Relaxed structures from a DFT study of interstitial B at the coincidence interface of tetragonal MoSi2(110) with Ta-terminated WC-type TaN(0001)

They can include metastable forms and reference structures, such as a clean host or a free molecule. Learned potentials proposed many of the starting structures, and made any amorphous part.

A slab (BMo24N27Si48Ta36), relaxed in r2SCAN with the first 30 atoms held:
136
Lattice="9.0347 0 0 4.4959 7.8367 0 0 0 35.28" pbc="T T F"
N 6.079 0.051 13.647
N 7.564 2.652 13.641
N 10.568 2.676 13.634
N 3.025 5.264 13.631
N 9.002 5.301 13.569
N 3.051 0.059 13.673
N 9.061 0.054 13.688
N 4.552 2.669 13.652
N 6.036 5.262 13.674
Ta 7.537 4.374 15.035
Ta 10.449 4.485 14.988
Ta 9.072 7.039 15.046
Ta 9.118 1.787 15.095
Ta 3.07 1.867 15.096
Ta 4.491 4.326 15.123
Ta 12.073 6.965 15.097
Ta 6.097 1.79 15.19
Ta 6.049 6.993 15.201
Si 8.618 5.545 17.257
Si 1.763 1.58 17.391
Si 4.114 2.877 17.381
Si 8.509 3.006 17.367
Si 4.082 5.661 17.393
Si 10.723 6.897 17.359
Mo 4.014 0.326 17.503
Mo 8.524 0.362 17.492
Mo 10.94 4.186 17.479
Mo 6.291 4.3 17.481
Si 6.278 1.62 17.712
Si 6.337 6.859 17.71
B 6.059 0.055 5.162
Ta 3.032 1.798 6.516
Ta 6.048 1.833 6.458
Ta 9.065 1.797 6.514
Ta 4.534 4.406 6.519
Ta 7.549 4.406 6.515
Ta 10.559 4.399 6.509
Ta 6.035 7.022 6.521
Ta 9.013 7.003 6.454
Ta 12.092 7 6.458
N 0.051 0.065 7.981
N 3.019 0.067 7.98
N 6.054 0.055 7.974
N 1.529 2.664 7.958
N 4.519 2.677 7.981
N 7.572 2.675 7.977
N 3.029 5.254 7.976
N 6.037 5.28 7.98
N 9.05 5.254 7.97
Ta 9.047 7.022 9.342
Ta 12.056 7.021 9.349
Ta 3.038 1.794 9.366
Ta 6.049 1.792 9.352
Ta 9.059 1.793 9.364
Ta 4.534 4.406 9.371
Ta 7.546 4.406 9.361
Ta 10.559 4.407 9.352
Ta 6.033 7.021 9.377
N 0.032 0.05 10.811
N 3.037 0.053 10.807
N 6.056 0.059 10.794
N 1.53 2.661 10.798
N 4.548 2.66 10.812
N 7.546 2.657 10.802
N 3.03 5.281 10.797
N 6.034 5.284 10.813
N 9.047 5.283 10.783
Ta 3.037 1.792 12.238
Ta 6.055 1.791 12.243
Ta 9.066 1.792 12.231
Ta 4.536 4.407 12.241
Ta 7.538 4.409 12.21
Ta 10.551 4.41 12.199
Ta 9.04 7.026 12.208
Ta 12.061 7.015 12.228
Ta 6.034 7.02 12.26
Si 0.653 0.996 19.723
Mo 2.922 2.288 19.727
Mo 7.447 2.316 19.733
Si 5.176 3.615 19.723
Si 9.713 3.608 19.679
Si 2.914 4.904 19.702
Si 7.435 4.913 19.716
Mo 5.153 6.217 19.746
Mo 9.692 6.207 19.703
Si 11.935 7.524 19.728
Si 5.151 0.976 19.791
Si 7.444 7.533 19.792
Mo 4.056 0.335 22.002
Mo 8.567 0.342 21.989
Si 1.801 1.658 21.99
Si 6.326 1.658 22.009
Si 4.032 2.949 21.991
Si 8.562 2.952 22.006
Mo 6.305 4.26 21.987
Mo 10.819 4.26 21.98
Si 4.043 5.567 22.012
Si 8.574 5.565 21.993
Si 6.278 6.862 22.012
Si 10.8 6.857 21.988
Mo 2.92 2.299 24.247
Mo 9.685 6.218 24.249
Si 0.656 0.989 24.262
Si 5.175 0.989 24.27
Mo 7.438 2.301 24.251
Si 5.184 3.611 24.262
Si 9.703 3.612 24.262
Si 2.901 4.905 24.262
Si 7.421 4.907 24.261
Mo 5.166 6.217 24.252
Si 7.43 7.528 24.271
Si 11.948 7.529 24.262
Mo 4.054 0.341 26.5
Mo 8.572 0.341 26.499
Si 1.809 1.657 26.544
Si 6.327 1.657 26.546
Si 4.03 2.943 26.544
Si 8.549 2.944 26.545
Mo 6.303 4.259 26.499
Mo 10.82 4.259 26.499
Si 4.056 5.574 26.545
Si 8.575 5.575 26.545
Si 6.278 6.861 26.547
Si 10.796 6.861 26.545
Mo 2.92 2.3 28.694
Mo 7.438 2.3 28.695
Mo 5.167 6.218 28.695
Mo 9.685 6.218 28.694
Si 0.636 0.977 28.779
Si 5.154 0.977 28.781
Si 5.203 3.623 28.779
Si 9.721 3.623 28.78
Si 2.884 4.895 28.78
Si 7.401 4.896 28.779
Si 7.451 7.541 28.781
Si 11.969 7.541 28.779

A slab (BMo24N27Si48Ta36), relaxed in r2SCAN with the first 30 atoms held:
136
Lattice="9.0347 0 0 4.4959 7.8367 0 0 0 35.28" pbc="T T F"
N 6.079 0.051 13.647
N 7.564 2.652 13.641
N 10.568 2.676 13.634
N 3.025 5.264 13.631
N 9.002 5.301 13.569
N 3.051 0.059 13.673
N 9.061 0.054 13.688
N 4.552 2.669 13.652
N 6.036 5.262 13.674
Ta 7.537 4.374 15.035
Ta 10.449 4.485 14.988
Ta 9.072 7.039 15.046
Ta 9.118 1.787 15.095
Ta 3.07 1.867 15.096
Ta 4.491 4.326 15.123
Ta 12.073 6.965 15.097
Ta 6.097 1.79 15.19
Ta 6.049 6.993 15.201
Si 8.618 5.545 17.257
Si 1.763 1.58 17.391
Si 4.114 2.877 17.381
Si 8.509 3.006 17.367
Si 4.082 5.661 17.393
Si 10.723 6.897 17.359
Mo 4.014 0.326 17.503
Mo 8.524 0.362 17.492
Mo 10.94 4.186 17.479
Mo 6.291 4.3 17.481
Si 6.278 1.62 17.712
Si 6.337 6.859 17.71
Ta 3.038 1.795 6.507
Ta 6.049 1.796 6.507
Ta 9.061 1.794 6.506
Ta 4.537 4.408 6.507
Ta 7.546 4.407 6.502
Ta 10.56 4.407 6.5
Ta 6.034 7.02 6.509
Ta 9.046 7.021 6.503
Ta 12.059 7.02 6.506
N 0.031 0.053 7.975
N 3.039 0.054 7.973
N 6.055 0.055 7.971
N 1.529 2.663 7.97
N 4.541 2.665 7.975
N 7.552 2.664 7.971
N 3.03 5.279 7.97
N 6.037 5.28 7.973
N 9.05 5.279 7.965
Ta 10.559 4.407 9.349
Ta 3.037 1.794 9.363
Ta 6.049 1.794 9.364
Ta 9.06 1.793 9.361
Ta 4.536 4.407 9.363
Ta 7.545 4.407 9.353
Ta 6.033 7.02 9.369
Ta 9.045 7.021 9.354
Ta 12.058 7.02 9.361
N 0.035 0.051 10.81
N 3.035 0.054 10.807
N 6.056 0.059 10.802
N 1.53 2.661 10.796
N 4.545 2.662 10.811
N 7.548 2.659 10.801
N 3.031 5.278 10.796
N 6.034 5.284 10.806
N 9.047 5.28 10.782
Ta 3.037 1.793 12.238
Ta 6.055 1.791 12.247
Ta 9.066 1.792 12.231
Ta 4.535 4.407 12.239
Ta 7.538 4.409 12.208
Ta 10.551 4.409 12.199
Ta 9.039 7.026 12.212
Ta 12.061 7.015 12.232
Ta 6.034 7.02 12.259
Si 0.652 0.995 19.724
Mo 2.922 2.288 19.723
Mo 7.447 2.316 19.731
Si 5.176 3.615 19.725
Si 9.711 3.608 19.681
Si 2.913 4.903 19.704
Si 7.436 4.913 19.718
Mo 5.153 6.217 19.744
Mo 9.692 6.207 19.699
Si 11.934 7.523 19.73
Si 5.152 0.976 19.792
Si 7.444 7.532 19.793
Mo 4.055 0.337 21.998
Mo 8.567 0.342 21.984
Si 1.799 1.658 21.989
Si 6.326 1.657 22.013
Si 4.032 2.95 21.991
Si 8.561 2.951 22.01
Mo 6.305 4.262 21.985
Mo 10.818 4.26 21.977
Si 4.043 5.568 22.011
Si 8.575 5.567 21.997
Si 6.279 6.864 22.011
Si 10.799 6.858 21.992
Mo 2.917 2.301 24.24
Mo 7.434 2.297 24.25
Mo 5.167 6.216 24.246
Mo 9.688 6.223 24.247
Si 0.65 0.987 24.262
Si 5.176 0.99 24.277
Si 5.187 3.608 24.258
Si 9.697 3.614 24.267
Si 2.897 4.909 24.259
Si 7.427 4.906 24.267
Si 7.435 7.531 24.27
Si 11.946 7.529 24.269
Mo 4.045 0.349 26.501
Mo 8.579 0.334 26.5
Si 1.787 1.658 26.514
Si 4.028 2.953 26.524
Mo 6.31 4.253 26.49
Mo 10.81 4.267 26.491
Si 4.056 5.566 26.525
Si 6.297 6.861 26.517
Si 6.318 1.648 26.58
Si 8.544 2.935 26.559
Si 8.576 5.585 26.558
Si 10.802 6.872 26.579
Mo 2.827 2.345 28.65
Mo 5.257 6.174 28.651
Mo 9.753 6.275 28.75
Si 0.688 0.955 28.774
Mo 7.366 2.244 28.75
Si 5.17 3.651 28.77
Si 9.656 3.673 28.763
Si 7.462 4.846 28.763
Si 2.915 4.868 28.771
Si 7.397 7.564 28.777
Si 4.913 1.152 28.874
Si 12.205 7.367 28.874
B 6.314 0.345 29.81

A slab (BMo24N27Si48Ta36), relaxed in r2SCAN with the first 30 atoms held:
136
Lattice="9.0347 0 0 4.4959 7.8367 0 0 0 35.28" pbc="T T F"
N 6.079 0.051 13.647
N 7.564 2.652 13.641
N 10.568 2.676 13.634
N 3.025 5.264 13.631
N 9.002 5.301 13.569
N 3.051 0.059 13.673
N 9.061 0.054 13.688
N 4.552 2.669 13.652
N 6.036 5.262 13.674
Ta 7.537 4.374 15.035
Ta 10.449 4.485 14.988
Ta 9.072 7.039 15.046
Ta 9.118 1.787 15.095
Ta 3.07 1.867 15.096
Ta 4.491 4.326 15.123
Ta 12.073 6.965 15.097
Ta 6.097 1.79 15.19
Ta 6.049 6.993 15.201
Si 8.618 5.545 17.257
Si 1.763 1.58 17.391
Si 4.114 2.877 17.381
Si 8.509 3.006 17.367
Si 4.082 5.661 17.393
Si 10.723 6.897 17.359
Mo 4.014 0.326 17.503
Mo 8.524 0.362 17.492
Mo 10.94 4.186 17.479
Mo 6.291 4.3 17.481
Si 6.278 1.62 17.712
Si 6.337 6.859 17.71
Ta 3.038 1.795 6.507
Ta 6.049 1.796 6.507
Ta 9.061 1.794 6.506
Ta 4.537 4.408 6.508
Ta 7.546 4.407 6.503
Ta 10.56 4.407 6.5
Ta 6.034 7.02 6.509
Ta 9.046 7.021 6.503
Ta 12.059 7.02 6.506
N 0.031 0.053 7.975
N 3.039 0.054 7.974
N 6.055 0.055 7.971
N 1.529 2.663 7.97
N 4.541 2.665 7.975
N 7.552 2.664 7.971
N 3.03 5.279 7.97
N 6.037 5.28 7.973
N 9.05 5.279 7.965
Ta 10.559 4.407 9.349
Ta 3.037 1.794 9.363
Ta 6.049 1.794 9.364
Ta 9.06 1.793 9.361
Ta 4.536 4.407 9.363
Ta 7.545 4.407 9.353
Ta 6.033 7.02 9.369
Ta 9.045 7.021 9.354
Ta 12.058 7.02 9.361
N 0.035 0.051 10.81
N 3.035 0.054 10.807
N 6.056 0.059 10.803
N 1.53 2.661 10.796
N 4.545 2.662 10.811
N 7.548 2.659 10.801
N 3.031 5.278 10.796
N 6.034 5.284 10.806
N 9.047 5.28 10.782
Ta 3.037 1.793 12.238
Ta 6.055 1.791 12.248
Ta 9.066 1.792 12.231
Ta 4.535 4.407 12.24
Ta 7.538 4.409 12.208
Ta 10.551 4.409 12.199
Ta 9.039 7.026 12.212
Ta 12.061 7.015 12.232
Ta 6.034 7.02 12.259
Si 0.653 0.996 19.723
Mo 2.923 2.289 19.725
Mo 7.447 2.316 19.732
Si 5.175 3.615 19.724
Si 9.712 3.608 19.679
Si 2.914 4.904 19.702
Si 7.436 4.913 19.717
Mo 5.154 6.218 19.745
Mo 9.692 6.207 19.7
Si 11.934 7.524 19.729
Si 5.151 0.976 19.791
Si 7.444 7.533 19.793
Mo 4.056 0.336 22.001
Mo 8.568 0.343 21.987
Si 1.803 1.658 21.993
Si 6.322 1.656 22.01
Si 4.032 2.948 21.994
Si 8.563 2.952 22.001
Mo 6.305 4.261 21.985
Mo 10.82 4.26 21.976
Si 4.043 5.568 22.008
Si 8.575 5.567 21.996
Si 6.282 6.865 22.013
Si 10.799 6.857 21.991
Mo 2.922 2.298 24.245
Mo 7.437 2.301 24.243
Mo 5.168 6.219 24.244
Mo 9.684 6.221 24.247
Si 0.661 0.993 24.26
Si 5.163 0.982 24.29
Si 5.179 3.61 24.26
Si 9.705 3.613 24.255
Si 2.9 4.905 24.255
Si 7.427 4.91 24.259
Si 7.443 7.536 24.291
Si 11.944 7.526 24.259
Mo 8.572 0.342 26.479
Si 6.342 1.666 26.513
Si 8.574 2.959 26.506
Mo 6.303 4.26 26.479
Mo 10.82 4.259 26.475
Si 4.032 5.561 26.507
Si 6.264 6.854 26.514
Mo 4.055 0.342 26.553
Si 1.814 1.653 26.577
Si 4.033 2.938 26.577
Si 8.573 5.581 26.577
Si 10.792 6.866 26.577
Mo 2.937 2.273 28.75
Mo 7.51 2.343 28.65
Mo 5.095 6.177 28.65
Si 0.605 0.972 28.787
Si 5.439 1.144 28.846
Si 5.226 3.648 28.787
Si 9.765 3.649 28.774
Si 2.84 4.871 28.774
Si 7.38 4.873 28.787
Mo 9.67 6.246 28.75
Si 7.166 7.377 28.847
Si 12 7.549 28.787
B 4.055 0.341 29.789

A slab (BMo24N27Si48Ta36), relaxed in r2SCAN with the first 30 atoms held:
136
Lattice="9.0347 0 0 4.4959 7.8367 0 0 0 35.28" pbc="T T F"
N 6.079 0.051 13.647
N 7.564 2.652 13.641
N 10.568 2.676 13.634
N 3.025 5.264 13.631
N 9.002 5.301 13.569
N 3.051 0.059 13.673
N 9.061 0.054 13.688
N 4.552 2.669 13.652
N 6.036 5.262 13.674
Ta 7.537 4.374 15.035
Ta 10.449 4.485 14.988
Ta 9.072 7.039 15.046
Ta 9.118 1.787 15.095
Ta 3.07 1.867 15.096
Ta 4.491 4.326 15.123
Ta 12.073 6.965 15.097
Ta 6.097 1.79 15.19
Ta 6.049 6.993 15.201
Si 8.618 5.545 17.257
Si 1.763 1.58 17.391
Si 4.114 2.877 17.381
Si 8.509 3.006 17.367
Si 4.082 5.661 17.393
Si 10.723 6.897 17.359
Mo 4.014 0.326 17.503
Mo 8.524 0.362 17.492
Mo 10.94 4.186 17.479
Mo 6.291 4.3 17.481
Si 6.278 1.62 17.712
Si 6.337 6.859 17.71
Ta 3.038 1.795 6.507
Ta 6.049 1.796 6.507
Ta 9.061 1.794 6.506
Ta 4.537 4.408 6.507
Ta 7.546 4.408 6.503
Ta 10.56 4.407 6.5
Ta 6.034 7.02 6.509
Ta 9.046 7.021 6.503
Ta 12.059 7.02 6.506
N 0.031 0.053 7.975
N 3.039 0.054 7.974
N 6.055 0.055 7.971
N 1.529 2.664 7.97
N 4.541 2.666 7.975
N 7.552 2.664 7.971
N 3.03 5.279 7.97
N 6.037 5.28 7.973
N 9.05 5.279 7.965
Ta 10.559 4.407 9.349
Ta 3.037 1.795 9.363
Ta 6.049 1.794 9.364
Ta 9.06 1.793 9.361
Ta 4.536 4.407 9.363
Ta 7.545 4.407 9.353
Ta 6.033 7.02 9.369
Ta 9.045 7.021 9.354
Ta 12.058 7.02 9.361
N 0.035 0.051 10.81
N 3.035 0.054 10.807
N 6.056 0.059 10.803
N 1.53 2.661 10.796
N 4.545 2.662 10.811
N 7.548 2.659 10.801
N 3.031 5.279 10.796
N 6.034 5.284 10.806
N 9.046 5.28 10.782
Ta 3.037 1.793 12.238
Ta 6.055 1.791 12.248
Ta 9.066 1.792 12.231
Ta 4.535 4.407 12.24
Ta 7.538 4.409 12.208
Ta 10.551 4.409 12.199
Ta 9.04 7.026 12.212
Ta 12.061 7.015 12.232
Ta 6.034 7.02 12.259
Si 0.651 0.995 19.722
Mo 2.922 2.289 19.73
Mo 7.447 2.317 19.734
Si 5.177 3.617 19.72
Si 9.714 3.61 19.678
Si 2.914 4.905 19.701
Si 7.435 4.913 19.716
Mo 5.154 6.218 19.75
Mo 9.693 6.207 19.708
Si 11.935 7.523 19.727
Si 5.149 0.974 19.787
Si 7.445 7.533 19.792
Mo 4.055 0.337 22.006
Mo 8.565 0.344 21.991
Si 1.801 1.658 21.985
Si 6.323 1.657 21.997
Si 4.035 2.953 21.979
Si 8.562 2.954 22
Mo 6.306 4.261 21.991
Mo 10.822 4.261 21.983
Si 4.042 5.569 22.019
Si 8.576 5.568 21.993
Si 6.276 6.862 22.012
Si 10.801 6.858 21.994
Si 0.646 0.98 24.243
Mo 2.918 2.299 24.243
Mo 7.44 2.304 24.246
Si 9.712 3.624 24.244
Si 5.179 0.989 24.271
Si 5.18 3.614 24.263
Si 2.896 4.902 24.288
Si 7.413 4.918 24.261
Mo 5.165 6.216 24.261
Mo 9.685 6.222 24.257
Si 7.437 7.519 24.271
Si 11.952 7.536 24.287
Si 1.91 1.563 26.414
Si 8.446 3.043 26.415
Mo 4.068 0.347 26.507
Mo 8.593 0.354 26.516
Mo 6.288 4.259 26.505
Mo 10.798 4.25 26.517
Si 6.322 1.648 26.561
Si 4.034 2.958 26.56
Si 4.043 5.593 26.551
Si 8.574 5.593 26.58
Si 6.277 6.848 26.582
Si 10.808 6.848 26.551
B 9.696 2.303 27.823
Mo 2.819 2.318 28.663
Mo 7.536 2.288 28.664
Mo 5.174 6.159 28.703
Mo 9.677 6.282 28.702
Si 5.129 1.012 28.832
Si 5.226 3.593 28.828
Si 2.91 4.914 28.807
Si 7.397 4.893 28.832
Si 11.94 7.529 28.806
Si 7.454 7.55 28.834
Si 0.583 0.78 29.246
Si 9.773 3.826 29.247
